Relaxed crystal structures

Nb26Au (Im-3m), no spin, relaxed in r2SCAN:
{"group": "Im-3m", "cell": {"a": 9.897}, "sites": [["Au", "2a", 0, 0, 0], ["Nb", "16f", 0.1683, 0.1683, 0.1683], ["Nb", "12e", 0.3304, 0, 0], ["Nb", "24h", 0, 0.3342, 0.3342]]}

Nb26Ag (Im-3m), no spin, relaxed in r2SCAN:
{"group": "Im-3m", "cell": {"a": 9.902}, "sites": [["Ag", "2a", 0, 0, 0], ["Nb", "16f", 0.1688, 0.1688, 0.1688], ["Nb", "12e", 0.3307, 0, 0], ["Nb", "24h", 0, 0.3341, 0.3341]]}

TiNb2 (Cmcm), no spin, relaxed in r2SCAN:
{"group": "Cmcm", "cell": {"a": 3.346, "b": 13.099, "c": 4.832}, "sites": [["Ti", "4c", 0, 0.0831, 0.25], ["Nb", "4c", 0, 0.4158, 0.25], ["Nb", "4c", 0, 0.7547, 0.25]]}
